Relaxed structures from a DFT study of Ru(chd)(CO)3 adsorbed on Ru(0001) precovered with 3.8 NH per nm²

They can include metastable forms and reference structures, such as a clean host or a free molecule. Learned potentials proposed many of the starting structures, and made any amorphous part.

A slab (C9H14N6O3Ru101), relaxed in rev-vdW-DF2 with the first 50 atoms held:
133
Lattice="13.5531 0 0 -6.7765 11.7373 0 0 0 27.5" pbc="T T F"
Ru 0 1.565 6
Ru 2.711 1.565 6
Ru 5.421 1.565 6
Ru 8.132 1.565 6
Ru 10.842 1.565 6
Ru -1.355 3.912 6
Ru 1.355 3.912 6
Ru 4.066 3.912 6
Ru 6.777 3.912 6
Ru 9.487 3.912 6
Ru -2.711 6.26 6
Ru 0 6.26 6
Ru 2.711 6.26 6
Ru 5.421 6.26 6
Ru 8.132 6.26 6
Ru -4.066 8.607 6
Ru -1.355 8.607 6
Ru 1.355 8.607 6
Ru 4.066 8.607 6
Ru 6.776 8.607 6
Ru -5.421 10.955 6
Ru -2.711 10.955 6
Ru 0 10.955 6
Ru 2.711 10.955 6
Ru 5.421 10.955 6
Ru 1.355 0.782 8.138
Ru 4.066 0.782 8.138
Ru 6.777 0.782 8.138
Ru 9.487 0.782 8.138
Ru 12.198 0.782 8.138
Ru 0 3.13 8.138
Ru 2.711 3.13 8.138
Ru 5.421 3.13 8.138
Ru 8.132 3.13 8.138
Ru 10.843 3.13 8.138
Ru -1.355 5.477 8.138
Ru 1.355 5.477 8.138
Ru 4.066 5.477 8.138
Ru 6.777 5.477 8.138
Ru 9.487 5.477 8.138
Ru -2.711 7.825 8.138
Ru 0 7.825 8.138
Ru 2.711 7.825 8.138
Ru 5.421 7.825 8.138
Ru 8.132 7.825 8.138
Ru -4.066 10.172 8.138
Ru -1.355 10.172 8.138
Ru 1.355 10.172 8.138
Ru 4.066 10.172 8.138
Ru 6.777 10.172 8.138
Ru 10.838 1.561 10.241
Ru -1.343 8.596 10.249
Ru -0.001 1.556 10.279
Ru 2.707 1.572 10.253
Ru 5.428 1.556 10.285
Ru 8.145 1.57 10.253
Ru -1.361 3.9 10.257
Ru 1.382 3.903 10.288
Ru 4.056 3.919 10.26
Ru 6.784 3.903 10.259
Ru 9.491 3.897 10.279
Ru -2.712 6.261 10.273
Ru -0.004 6.277 10.269
Ru 2.734 6.272 10.279
Ru 5.392 6.288 10.327
Ru 8.141 6.27 10.258
Ru -4.058 8.587 10.287
Ru 1.363 8.587 10.29
Ru 4.074 8.569 10.291
Ru 6.77 8.595 10.256
Ru -5.433 10.963 10.28
Ru -2.692 10.951 10.288
Ru -0.009 10.952 10.283
Ru 2.707 10.984 10.279
Ru 5.437 10.955 10.267
Ru 5.436 3.123 12.346
Ru 0.005 3.153 12.308
Ru -1.377 5.409 12.31
Ru 6.858 5.431 12.342
Ru 1.259 5.456 12.349
Ru 9.502 5.471 12.329
Ru -4.063 10.167 12.306
Ru 1.377 10.182 12.311
Ru 4.046 10.24 12.324
Ru 1.279 0.731 12.402
Ru 4.136 0.705 12.408
Ru 6.711 0.746 12.412
Ru 12.272 0.749 12.391
Ru 9.474 0.775 12.449
Ru 8.098 3.171 12.387
Ru 10.872 3.218 12.413
Ru -2.775 7.774 12.407
Ru 0.023 7.807 12.385
Ru 8.232 7.796 12.386
Ru -1.349 10.262 12.416
Ru 6.811 10.259 12.389
Ru 2.697 3.098 12.467
Ru 4.065 5.464 12.628
Ru 5.435 7.834 12.622
Ru 2.623 7.877 12.577
N 2.681 1.42 13.616
N 8.047 1.591 13.633
N 10.933 1.592 13.601
N -1.375 8.62 13.574
N 6.973 8.71 13.631
N 4.126 3.775 13.69
C 5.574 6.199 14.044
C 2.366 6.268 14.007
C 3.916 8.904 13.995
O 1.41 5.628 14.508
O 6.583 5.599 14.487
O 3.987 10.063 14.475
H 2.686 1.403 14.641
H 10.938 1.618 14.627
H -1.365 8.609 14.6
H 8.042 1.63 14.659
H 4.158 3.718 14.715
H 7.029 8.718 14.655
Ru 3.988 7.098 14.848
H 3.257 4.761 16.391
H 5.695 8.87 16.369
C 3.819 5.681 16.593
C 5.155 7.939 16.581
H 5.742 4.742 16.757
H 6.908 6.714 16.764
H 1.933 6.828 16.808
C 3.024 6.85 16.792
C 3.749 8.077 16.785
H 3.243 9.043 16.797
C 5.159 5.521 17.273
C 5.941 6.848 17.271
H 4.997 5.16 18.306
H 6.17 7.17 18.304

A slab (C9H14N6O3Ru101), relaxed in rev-vdW-DF2 with the first 50 atoms held:
133
Lattice="13.5531 0 0 -6.7765 11.7373 0 0 0 27.5" pbc="T T F"
Ru 0 1.565 6
Ru 2.711 1.565 6
Ru 5.421 1.565 6
Ru 8.132 1.565 6
Ru 10.842 1.565 6
Ru -1.355 3.912 6
Ru 1.355 3.912 6
Ru 4.066 3.912 6
Ru 6.777 3.912 6
Ru 9.487 3.912 6
Ru -2.711 6.26 6
Ru 0 6.26 6
Ru 2.711 6.26 6
Ru 5.421 6.26 6
Ru 8.132 6.26 6
Ru -4.066 8.607 6
Ru -1.355 8.607 6
Ru 1.355 8.607 6
Ru 4.066 8.607 6
Ru 6.776 8.607 6
Ru -5.421 10.955 6
Ru -2.711 10.955 6
Ru 0 10.955 6
Ru 2.711 10.955 6
Ru 5.421 10.955 6
Ru 1.355 0.782 8.138
Ru 4.066 0.782 8.138
Ru 6.777 0.782 8.138
Ru 9.487 0.782 8.138
Ru 12.198 0.782 8.138
Ru 0 3.13 8.138
Ru 2.711 3.13 8.138
Ru 5.421 3.13 8.138
Ru 8.132 3.13 8.138
Ru 10.843 3.13 8.138
Ru -1.355 5.477 8.138
Ru 1.355 5.477 8.138
Ru 4.066 5.477 8.138
Ru 6.777 5.477 8.138
Ru 9.487 5.477 8.138
Ru -2.711 7.825 8.138
Ru 0 7.825 8.138
Ru 2.711 7.825 8.138
Ru 5.421 7.825 8.138
Ru 8.132 7.825 8.138
Ru -4.066 10.172 8.138
Ru -1.355 10.172 8.138
Ru 1.355 10.172 8.138
Ru 4.066 10.172 8.138
Ru 6.777 10.172 8.138
Ru 8.142 1.568 10.249
Ru -2.716 6.265 10.249
Ru 6.767 8.6 10.244
Ru 10.842 1.545 10.278
Ru 0.004 1.554 10.25
Ru 2.706 1.567 10.263
Ru 5.427 1.553 10.297
Ru -1.346 3.916 10.262
Ru 1.363 3.894 10.273
Ru 4.061 3.931 10.274
Ru 6.793 3.895 10.267
Ru 9.474 3.918 10.277
Ru -0.011 6.271 10.273
Ru 2.74 6.275 10.273
Ru 5.391 6.285 10.302
Ru 8.14 6.262 10.26
Ru -4.043 8.587 10.286
Ru -1.353 8.599 10.262
Ru 1.371 8.588 10.28
Ru 4.071 8.567 10.299
Ru -5.423 10.983 10.285
Ru -2.696 10.961 10.279
Ru -0.006 10.962 10.295
Ru 2.708 10.975 10.268
Ru 5.431 10.956 10.261
Ru 10.841 3.126 12.303
Ru 5.42 3.152 12.31
Ru 1.287 5.429 12.332
Ru 6.845 5.414 12.335
Ru 8.159 7.852 12.349
Ru -4.06 10.174 12.311
Ru 1.374 10.16 12.31
Ru 4.05 10.26 12.335
Ru 4.147 0.738 12.417
Ru 6.713 0.742 12.421
Ru 9.541 0.765 12.388
Ru 12.157 0.76 12.384
Ru -0.041 3.191 12.379
Ru 2.742 3.16 12.379
Ru 8.146 3.185 12.39
Ru -1.323 5.409 12.38
Ru 9.451 5.449 12.384
Ru 0.032 7.837 12.377
Ru 6.82 10.18 12.354
Ru -1.351 10.261 12.417
Ru 1.341 0.754 12.488
Ru 4.076 5.414 12.548
Ru -2.742 7.824 12.49
Ru 5.46 7.842 12.637
Ru 2.638 7.859 12.575
N -0.104 1.617 13.634
N 2.803 1.583 13.626
N 8.138 1.57 13.585
N -2.717 6.143 13.636
N -1.299 8.678 13.63
N 6.968 8.711 13.696
C 5.559 6.05 14.03
C 2.419 6.159 13.987
C 3.942 8.827 13.985
O 1.441 5.548 14.486
O 6.592 5.496 14.476
O 4 9.981 14.483
H 8.147 1.577 14.611
H 2.814 1.627 14.651
H -0.137 1.662 14.658
H -2.694 6.099 14.661
H -1.255 8.668 14.655
H 7.022 8.727 14.721
Ru 4.013 6.996 14.823
H 3.394 4.615 16.282
H 5.645 8.818 16.384
C 3.895 5.555 16.538
C 5.144 7.862 16.578
H 5.838 4.674 16.73
H 6.934 6.691 16.721
H 1.963 6.626 16.766
C 3.053 6.688 16.758
C 3.733 7.94 16.777
H 3.191 8.887 16.799
C 5.23 5.438 17.235
C 5.971 6.787 17.244
H 5.061 5.075 18.266
H 6.206 7.103 18.278

A slab (C9H14N6O3Ru101), relaxed in rev-vdW-DF2 with the first 50 atoms held:
133
Lattice="13.5531 0 0 -6.7765 11.7373 0 0 0 27.5" pbc="T T F"
Ru 0 1.565 6
Ru 2.711 1.565 6
Ru 5.421 1.565 6
Ru 8.132 1.565 6
Ru 10.842 1.565 6
Ru -1.355 3.912 6
Ru 1.355 3.912 6
Ru 4.066 3.912 6
Ru 6.777 3.912 6
Ru 9.487 3.912 6
Ru -2.711 6.26 6
Ru 0 6.26 6
Ru 2.711 6.26 6
Ru 5.421 6.26 6
Ru 8.132 6.26 6
Ru -4.066 8.607 6
Ru -1.355 8.607 6
Ru 1.355 8.607 6
Ru 4.066 8.607 6
Ru 6.776 8.607 6
Ru -5.421 10.955 6
Ru -2.711 10.955 6
Ru 0 10.955 6
Ru 2.711 10.955 6
Ru 5.421 10.955 6
Ru 1.355 0.782 8.138
Ru 4.066 0.782 8.138
Ru 6.777 0.782 8.138
Ru 9.487 0.782 8.138
Ru 12.198 0.782 8.138
Ru 0 3.13 8.138
Ru 2.711 3.13 8.138
Ru 5.421 3.13 8.138
Ru 8.132 3.13 8.138
Ru 10.843 3.13 8.138
Ru -1.355 5.477 8.138
Ru 1.355 5.477 8.138
Ru 4.066 5.477 8.138
Ru 6.777 5.477 8.138
Ru 9.487 5.477 8.138
Ru -2.711 7.825 8.138
Ru 0 7.825 8.138
Ru 2.711 7.825 8.138
Ru 5.421 7.825 8.138
Ru 8.132 7.825 8.138
Ru -4.066 10.172 8.138
Ru -1.355 10.172 8.138
Ru 1.355 10.172 8.138
Ru 4.066 10.172 8.138
Ru 6.777 10.172 8.138
Ru 8.133 1.573 10.245
Ru -1.354 3.906 10.237
Ru 6.768 8.603 10.249
Ru 0.01 1.571 10.265
Ru 2.709 1.571 10.266
Ru 5.443 1.555 10.288
Ru 10.848 1.579 10.268
Ru 1.362 3.896 10.278
Ru 4.07 3.92 10.251
Ru 6.776 3.899 10.259
Ru 9.491 3.9 10.278
Ru -2.707 6.262 10.277
Ru -0.017 6.26 10.268
Ru 2.751 6.272 10.289
Ru 5.392 6.282 10.324
Ru 8.135 6.272 10.252
Ru -4.068 8.603 10.278
Ru -1.349 8.607 10.251
Ru 1.369 8.59 10.289
Ru 4.073 8.577 10.294
Ru -5.428 10.947 10.274
Ru -2.689 10.94 10.286
Ru 5.434 10.943 10.262
Ru -0.002 10.953 10.267
Ru 2.702 10.967 10.267
Ru 4.05 0.741 12.324
Ru 12.214 0.734 12.312
Ru 1.366 0.782 12.338
Ru 6.851 5.422 12.342
Ru 1.297 5.471 12.326
Ru 9.455 5.511 12.316
Ru -4.053 10.214 12.323
Ru 4.028 10.269 12.335
Ru 9.572 0.808 12.382
Ru 2.655 3.046 12.392
Ru 0.071 3.077 12.397
Ru 5.428 3.088 12.354
Ru 10.832 3.118 12.396
Ru 8.147 3.185 12.384
Ru -1.363 5.48 12.37
Ru -2.767 7.768 12.402
Ru -0.002 7.773 12.37
Ru 8.237 7.793 12.386
Ru 1.376 10.161 12.368
Ru 6.811 10.265 12.387
Ru 6.769 0.809 12.497
Ru -1.382 10.188 12.502
Ru 4.068 5.444 12.634
Ru 5.438 7.837 12.626
Ru 2.637 7.87 12.571
N 8.232 1.649 13.634
N -1.315 3.892 13.599
N -1.394 8.504 13.633
N 6.986 8.717 13.621
N 4.055 3.685 13.661
N 0.051 10.934 13.676
C 2.416 6.222 13.999
C 3.938 8.89 13.994
C 5.585 6.165 14.052
O 1.443 5.589 14.479
O 6.602 5.581 14.492
O 4.005 10.043 14.489
H -1.301 3.905 14.626
H 7.054 8.739 14.645
H 8.283 1.662 14.659
H 4.06 3.624 14.685
H -1.384 8.462 14.657
H 0.112 10.911 14.701
Ru 4.009 7.08 14.85
H 3.303 4.737 16.397
H 5.69 8.874 16.37
C 3.85 5.665 16.598
C 5.161 7.938 16.584
H 5.781 4.747 16.773
H 6.926 6.732 16.77
H 1.951 6.791 16.806
C 3.041 6.825 16.792
C 3.753 8.06 16.784
H 3.237 9.021 16.791
C 5.19 5.523 17.283
C 5.958 6.857 17.278
H 5.027 5.166 18.317
H 6.185 7.185 18.309

A slab (C9H14N6O3Ru101), relaxed in rev-vdW-DF2 with the first 50 atoms held:
133
Lattice="13.5531 0 0 -6.7765 11.7373 0 0 0 27.5" pbc="T T F"
Ru 0 1.565 6
Ru 2.711 1.565 6
Ru 5.421 1.565 6
Ru 8.132 1.565 6
Ru 10.842 1.565 6
Ru -1.355 3.912 6
Ru 1.355 3.912 6
Ru 4.066 3.912 6
Ru 6.777 3.912 6
Ru 9.487 3.912 6
Ru -2.711 6.26 6
Ru 0 6.26 6
Ru 2.711 6.26 6
Ru 5.421 6.26 6
Ru 8.132 6.26 6
Ru -4.066 8.607 6
Ru -1.355 8.607 6
Ru 1.355 8.607 6
Ru 4.066 8.607 6
Ru 6.776 8.607 6
Ru -5.421 10.955 6
Ru -2.711 10.955 6
Ru 0 10.955 6
Ru 2.711 10.955 6
Ru 5.421 10.955 6
Ru 1.355 0.782 8.138
Ru 4.066 0.782 8.138
Ru 6.777 0.782 8.138
Ru 9.487 0.782 8.138
Ru 12.198 0.782 8.138
Ru 0 3.13 8.138
Ru 2.711 3.13 8.138
Ru 5.421 3.13 8.138
Ru 8.132 3.13 8.138
Ru 10.843 3.13 8.138
Ru -1.355 5.477 8.138
Ru 1.355 5.477 8.138
Ru 4.066 5.477 8.138
Ru 6.777 5.477 8.138
Ru 9.487 5.477 8.138
Ru -2.711 7.825 8.138
Ru 0 7.825 8.138
Ru 2.711 7.825 8.138
Ru 5.421 7.825 8.138
Ru 8.132 7.825 8.138
Ru -4.066 10.172 8.138
Ru -1.355 10.172 8.138
Ru 1.355 10.172 8.138
Ru 4.066 10.172 8.138
Ru 6.777 10.172 8.138
Ru 10.838 1.553 10.243
Ru -2.711 6.257 10.246
Ru 0.006 1.557 10.282
Ru 2.705 1.568 10.252
Ru 5.427 1.557 10.289
Ru 8.14 1.561 10.252
Ru -1.359 3.911 10.26
Ru 1.382 3.904 10.286
Ru 4.059 3.918 10.258
Ru 6.784 3.905 10.261
Ru 9.492 3.907 10.283
Ru -0.012 6.272 10.275
Ru 2.74 6.275 10.289
Ru 5.388 6.278 10.306
Ru 8.146 6.266 10.258
Ru -4.049 8.586 10.293
Ru -1.358 8.594 10.263
Ru 1.369 8.592 10.284
Ru 4.07 8.575 10.269
Ru 6.763 8.596 10.271
Ru -5.424 10.962 10.276
Ru -2.708 10.952 10.276
Ru -0.01 10.952 10.283
Ru 2.713 10.98 10.285
Ru 5.436 10.955 10.255
Ru 5.431 3.123 12.349
Ru 0.006 3.169 12.311
Ru 1.269 5.464 12.348
Ru 6.873 5.456 12.333
Ru 8.117 7.865 12.326
Ru -4.095 10.127 12.323
Ru 1.375 10.182 12.312
Ru 4.075 10.232 12.324
Ru 6.824 10.182 12.326
Ru 1.269 0.714 12.405
Ru 4.131 0.702 12.41
Ru 6.705 0.748 12.41
Ru 12.269 0.753 12.384
Ru 10.874 3.144 12.384
Ru 8.101 3.174 12.385
Ru -1.326 5.393 12.387
Ru 9.453 5.422 12.384
Ru 0.044 7.829 12.386
Ru -1.352 10.253 12.412
Ru 9.469 0.77 12.455
Ru 2.689 3.096 12.469
Ru -2.735 7.831 12.481
Ru 5.474 7.838 12.532
Ru 4.068 5.465 12.617
Ru 2.634 7.874 12.568
N 2.674 1.413 13.61
N 8.038 1.592 13.634
N 10.932 1.558 13.621
N -2.727 6.155 13.621
N -1.292 8.679 13.626
N 4.119 3.783 13.689
C 2.44 6.291 14
C 5.681 6.275 14.024
C 4.012 8.926 13.977
O 6.661 5.632 14.472
O 1.485 5.653 14.509
O 4.05 10.082 14.466
H 2.676 1.386 14.635
H 10.938 1.573 14.648
H -2.701 6.098 14.645
H 8.027 1.629 14.659
H 4.145 3.727 14.715
H -1.238 8.677 14.65
Ru 4.082 7.13 14.818
H 5.871 8.833 16.263
H 3.295 4.821 16.388
C 5.294 7.94 16.525
C 3.888 5.723 16.576
H 5.787 4.735 16.706
H 7.013 6.676 16.719
H 2.044 6.93 16.808
C 3.135 6.919 16.779
C 3.896 8.123 16.752
H 3.417 9.104 16.761
C 5.234 5.526 17.234
C 6.048 6.833 17.223
H 5.08 5.165 18.268
H 6.28 7.16 18.254

A slab (C9H14N6O3Ru101), relaxed in rev-vdW-DF2 with the first 50 atoms held:
133
Lattice="13.5531 0 0 -6.7765 11.7373 0 0 0 27.5" pbc="T T F"
Ru 0 1.565 6
Ru 2.711 1.565 6
Ru 5.421 1.565 6
Ru 8.132 1.565 6
Ru 10.842 1.565 6
Ru -1.355 3.912 6
Ru 1.355 3.912 6
Ru 4.066 3.912 6
Ru 6.777 3.912 6
Ru 9.487 3.912 6
Ru -2.711 6.26 6
Ru 0 6.26 6
Ru 2.711 6.26 6
Ru 5.421 6.26 6
Ru 8.132 6.26 6
Ru -4.066 8.607 6
Ru -1.355 8.607 6
Ru 1.355 8.607 6
Ru 4.066 8.607 6
Ru 6.776 8.607 6
Ru -5.421 10.955 6
Ru -2.711 10.955 6
Ru 0 10.955 6
Ru 2.711 10.955 6
Ru 5.421 10.955 6
Ru 1.355 0.782 8.138
Ru 4.066 0.782 8.138
Ru 6.777 0.782 8.138
Ru 9.487 0.782 8.138
Ru 12.198 0.782 8.138
Ru 0 3.13 8.138
Ru 2.711 3.13 8.138
Ru 5.421 3.13 8.138
Ru 8.132 3.13 8.138
Ru 10.843 3.13 8.138
Ru -1.355 5.477 8.138
Ru 1.355 5.477 8.138
Ru 4.066 5.477 8.138
Ru 6.777 5.477 8.138
Ru 9.487 5.477 8.138
Ru -2.711 7.825 8.138
Ru 0 7.825 8.138
Ru 2.711 7.825 8.138
Ru 5.421 7.825 8.138
Ru 8.132 7.825 8.138
Ru -4.066 10.172 8.138
Ru -1.355 10.172 8.138
Ru 1.355 10.172 8.138
Ru 4.066 10.172 8.138
Ru 6.777 10.172 8.138
Ru 2.712 1.563 10.248
Ru 0 6.261 10.247
Ru -0.001 10.954 10.224
Ru 5.423 10.958 10.23
Ru 0 1.542 10.294
Ru 5.425 1.544 10.292
Ru 8.12 1.554 10.278
Ru 10.862 1.561 10.282
Ru -1.36 3.927 10.271
Ru 1.368 3.921 10.295
Ru 4.057 3.916 10.283
Ru 6.786 3.936 10.281
Ru 9.494 3.919 10.269
Ru -2.71 6.244 10.298
Ru 2.711 6.241 10.296
Ru 8.129 6.245 10.252
Ru 5.432 6.251 10.261
Ru -4.075 8.6 10.263
Ru -1.335 8.619 10.29
Ru 1.343 8.619 10.287
Ru 4.077 8.624 10.281
Ru 6.78 8.61 10.3
Ru 2.712 10.949 10.3
Ru -5.435 10.953 10.281
Ru -2.693 10.961 10.286
Ru 9.493 0.833 12.322
Ru -0.049 3.095 12.327
Ru 5.487 3.114 12.33
Ru 8.124 3.077 12.335
Ru 10.853 3.132 12.347
Ru -2.699 7.885 12.325
Ru 2.714 7.891 12.33
Ru -4.062 10.112 12.333
Ru 1.354 0.775 12.394
Ru 4.077 0.782 12.39
Ru 6.772 0.883 12.417
Ru 12.207 0.87 12.425
Ru 2.712 3.211 12.418
Ru -1.426 5.433 12.42
Ru 1.426 5.435 12.426
Ru 3.992 5.436 12.421
Ru 9.562 5.437 12.415
Ru 0.002 7.828 12.39
Ru 5.393 7.832 12.384
Ru 8.16 7.923 12.416
Ru -1.43 10.138 12.412
Ru 1.429 10.124 12.414
Ru 3.997 10.123 12.42
Ru 6.84 10.142 12.418
Ru 6.776 5.445 12.48
N 0.001 10.965 13.547
N 2.716 1.601 13.615
N -0.002 6.225 13.599
N 5.331 6.265 13.645
N 8.226 6.3 13.609
N 5.409 10.965 13.582
H 2.747 1.595 14.641
H -0.014 6.25 14.626
H 8.25 6.346 14.634
H 0.002 10.963 14.582
H 5.415 10.975 14.608
H 5.304 6.291 14.671
H 8.413 1.111 15.158
H 2.618 10.494 15.288
C 8.701 0.667 16.118
C 2.477 11.097 16.192
O 4.673 0.71 16.341
O -0.235 8.232 16.391
C 5.656 0.182 16.641
C 0.016 9.32 16.686
Ru 0.522 11.1 17.218
C 8.432 1.284 17.386
H 7.855 2.213 17.358
C 2.683 10.6 17.523
H 2.944 9.54 17.612
H 10.259 1.935 18.299
H 4.381 11.545 18.433
C 9.466 1.192 18.493
C 3.286 11.511 18.576
C 0.096 10.981 19.083
H 9.004 1.477 19.45
H 3.122 11.077 19.573
O -0.091 10.933 20.22

A slab (C9H14N6O3Ru101), relaxed in rev-vdW-DF2 with the first 50 atoms held:
133
Lattice="13.5531 0 0 -6.7765 11.7373 0 0 0 27.5" pbc="T T F"
Ru 0 1.565 6
Ru 2.711 1.565 6
Ru 5.421 1.565 6
Ru 8.132 1.565 6
Ru 10.842 1.565 6
Ru -1.355 3.912 6
Ru 1.355 3.912 6
Ru 4.066 3.912 6
Ru 6.777 3.912 6
Ru 9.487 3.912 6
Ru -2.711 6.26 6
Ru 0 6.26 6
Ru 2.711 6.26 6
Ru 5.421 6.26 6
Ru 8.132 6.26 6
Ru -4.066 8.607 6
Ru -1.355 8.607 6
Ru 1.355 8.607 6
Ru 4.066 8.607 6
Ru 6.776 8.607 6
Ru -5.421 10.955 6
Ru -2.711 10.955 6
Ru 0 10.955 6
Ru 2.711 10.955 6
Ru 5.421 10.955 6
Ru 1.355 0.782 8.138
Ru 4.066 0.782 8.138
Ru 6.777 0.782 8.138
Ru 9.487 0.782 8.138
Ru 12.198 0.782 8.138
Ru 0 3.13 8.138
Ru 2.711 3.13 8.138
Ru 5.421 3.13 8.138
Ru 8.132 3.13 8.138
Ru 10.843 3.13 8.138
Ru -1.355 5.477 8.138
Ru 1.355 5.477 8.138
Ru 4.066 5.477 8.138
Ru 6.777 5.477 8.138
Ru 9.487 5.477 8.138
Ru -2.711 7.825 8.138
Ru 0 7.825 8.138
Ru 2.711 7.825 8.138
Ru 5.421 7.825 8.138
Ru 8.132 7.825 8.138
Ru -4.066 10.172 8.138
Ru -1.355 10.172 8.138
Ru 1.355 10.172 8.138
Ru 4.066 10.172 8.138
Ru 6.777 10.172 8.138
Ru 2.707 1.563 10.243
Ru -1.349 3.921 10.245
Ru -0.01 6.258 10.246
Ru 2.706 6.252 10.238
Ru 5.41 1.549 10.299
Ru 0.018 1.565 10.267
Ru 8.147 1.567 10.251
Ru 10.833 1.555 10.296
Ru 1.367 3.917 10.302
Ru 4.054 3.931 10.295
Ru 6.79 3.898 10.271
Ru 9.494 3.903 10.251
Ru -2.688 6.261 10.3
Ru 5.428 6.261 10.253
Ru 8.122 6.277 10.263
Ru -4.081 8.595 10.257
Ru -1.351 8.591 10.273
Ru 1.343 8.602 10.293
Ru 4.064 8.616 10.252
Ru 6.787 8.587 10.276
Ru -5.407 10.961 10.289
Ru -2.722 10.967 10.282
Ru 0.018 10.962 10.283
Ru 2.721 10.96 10.254
Ru 5.419 10.952 10.254
Ru 12.237 0.77 12.313
Ru 5.426 3.119 12.345
Ru 9.517 5.422 12.344
Ru 2.753 7.799 12.306
Ru -1.299 10.198 12.334
Ru 6.754 10.239 12.35
Ru 4.135 0.707 12.417
Ru 1.307 0.768 12.401
Ru 6.68 0.754 12.416
Ru -0.007 3.097 12.387
Ru 8.164 3.126 12.36
Ru 10.85 3.123 12.358
Ru 2.688 3.211 12.415
Ru 1.475 5.446 12.419
Ru 6.824 5.414 12.4
Ru -2.692 7.834 12.381
Ru -0.011 7.91 12.417
Ru 5.368 7.884 12.383
Ru 1.299 10.091 12.416
Ru -4.05 10.153 12.38
Ru 4.083 10.162 12.36
Ru 9.501 0.796 12.48
Ru -1.352 5.484 12.465
Ru 4.091 5.516 12.466
Ru 8.11 7.789 12.642
N 2.728 1.569 13.572
N 8.038 1.61 13.636
N 0.101 6.321 13.605
N 2.718 10.857 13.625
N -1.378 3.84 13.662
N -3.949 8.662 13.706
C 5.33 4.801 13.902
C 8.13 6.066 13.986
C 6.453 8.628 13.989
O 9.135 5.541 14.516
O 6.547 9.765 14.499
H 2.731 1.573 14.599
O 5.361 3.752 14.57
H 0.127 6.31 14.631
H 7.981 1.635 14.66
H -1.377 3.826 14.688
Ru 6.326 6.715 14.664
H -3.895 8.694 14.731
H 2.693 10.825 14.651
H 3.837 7.639 15.847
C 4.85 7.472 16.227
H 4.546 5.287 16.376
C 5.236 6.126 16.463
H 8.514 6.948 16.469
C 7.432 7.097 16.536
H 5.271 9.556 16.518
C 6.638 5.91 16.645
H 7.058 4.905 16.717
H 7.532 9.231 16.74
C 5.47 8.599 17.019
C 6.985 8.387 17.186
H 4.968 8.646 18.003
H 7.269 8.357 18.254
